Relaxed structures: In0.625Al0.375As0.9375P0.0625/GaSb on GaSb(001)

Each layer is strained to the substrate's lattice, and an alloy is one quasirandom cell.

Bulk In0.625Al0.375As0.9375P0.0625, strained in its (001) plane (6 Al, 15 As, 10 In and 1 P atoms), relaxed in r2SCAN+rVV10:
32
Lattice="8.6394 0 0 0 8.6394 0 0 0 11.3732" pbc="T T T"
Al 4.359 4.351 0.663
In 8.6 4.356 0.663
Al 4.398 8.601 0.698
In 8.56 8.597 0.691
As 2.259 0.001 1.98
As 2.261 4.319 1.988
As 6.375 4.43 2.111
P 6.371 8.527 2.099
In 6.442 2.115 3.469
In 2.192 2.156 3.496
In 2.189 6.484 3.492
Al 6.439 6.529 3.459
As 8.518 6.491 4.839
As 4.436 6.49 4.901
As 4.325 2.155 5.022
As 8.63 2.154 4.958
In 4.363 4.361 6.449
In 8.592 4.36 6.429
In 8.599 8.604 6.443
In 4.356 8.603 6.462
As 2.164 4.429 7.909
As 2.165 8.529 7.913
As 6.471 0 8.031
As 6.471 4.32 8.029
In 2.206 2.154 9.309
Al 6.451 2.159 9.31
Al 2.196 6.484 9.293
Al 6.453 6.479 9.298
As 0 6.485 10.497
As 8.532 2.151 10.616
As 4.332 6.484 10.67
As 4.446 2.151 10.787

A superlattice of the two layers (9 Al, 22 As, 24 Ga, 15 In, 2 P and 24 Sb atoms), relaxed in r2SCAN:
96
Lattice="8.6394 0 0 0 8.6394 0 0 0 35.412" pbc="T T T"
In 8.612 4.336 0.644
Al 4.343 4.335 0.666
Al 4.394 8.612 0.712
In 8.565 8.612 0.677
As 2.253 4.318 2.006
As 2.253 8.637 1.996
As 6.381 4.416 2.096
P 6.379 8.539 2.098
Al 6.441 6.527 3.449
In 6.443 2.118 3.492
In 2.19 2.153 3.515
In 2.186 6.484 3.512
As 8.51 6.49 4.846
As 4.444 6.489 4.903
As 4.324 2.155 5.04
As 8.63 2.154 4.977
In 8.588 4.362 6.443
In 4.365 4.365 6.463
In 4.358 8.597 6.475
In 8.595 8.6 6.457
As 2.163 4.431 7.921
As 2.163 8.528 7.925
As 6.471 -0.001 8.047
As 6.471 4.32 8.044
In 2.203 2.154 9.326
Al 6.451 2.159 9.328
Al 2.194 6.484 9.306
Al 6.452 6.479 9.314
As 8.637 6.484 10.512
As 8.529 2.154 10.639
As 4.331 6.484 10.679
As 4.448 2.152 10.802
Al 4.36 4.356 12.048
In 8.595 4.362 12.061
Al 4.399 8.597 12.083
In 8.558 8.594 12.082
As 2.265 4.325 13.371
As 2.263 8.638 13.361
As 6.366 4.44 13.509
P 6.364 8.519 13.492
In 6.43 2.115 14.847
In 2.201 2.157 14.868
In 2.197 6.487 14.881
Al 6.428 6.534 14.871
As 8.533 6.496 16.246
As 8.628 2.155 16.321
As 4.418 6.495 16.344
As 4.324 2.156 16.423
Ga 8.604 4.342 17.604
Ga 8.619 8.627 17.622
Ga 4.346 4.343 17.674
Ga 4.334 8.626 17.691
Sb 2.14 4.344 19.133
Sb 6.494 0.004 19.199
Sb 6.493 4.323 19.197
Sb 2.141 8.624 19.158
Ga 2.148 2.17 20.656
Ga 6.489 2.163 20.714
Ga 2.147 6.477 20.696
Ga 6.489 6.484 20.712
Sb 0.013 2.163 22.225
Sb 4.306 2.163 22.209
Sb 0.003 6.479 22.237
Sb 4.314 6.479 22.22
Ga 4.315 0.003 23.746
Ga 4.316 4.318 23.748
Ga 0.004 0.003 23.752
Ga 0.003 4.318 23.754
Sb 2.158 -0.001 25.28
Sb 6.482 0.001 25.275
Sb 2.158 4.32 25.28
Sb 6.482 4.318 25.275
Ga 2.154 2.16 26.804
Ga 6.487 2.161 26.805
Ga 2.155 6.478 26.806
Ga 6.487 6.477 26.808
Sb 0.003 2.16 28.346
Sb 4.319 2.161 28.313
Sb 4.317 6.475 28.32
Sb 0.005 6.476 28.352
Ga 4.319 0.003 29.83
Ga 4.313 4.314 29.843
Ga 0.004 0.002 29.882
Ga 0.01 4.314 29.891
Sb 2.189 0.01 31.388
Sb 6.455 0 31.374
Sb 2.189 4.305 31.415
Sb 6.456 4.313 31.377
Ga 6.436 2.155 32.905
Ga 2.216 6.491 32.913
Ga 6.434 6.476 32.893
Ga 2.217 2.142 32.965
Sb 8.636 6.484 34.321
Sb 8.619 2.145 34.368
Sb 4.335 6.486 34.507
Sb 4.359 2.142 34.552
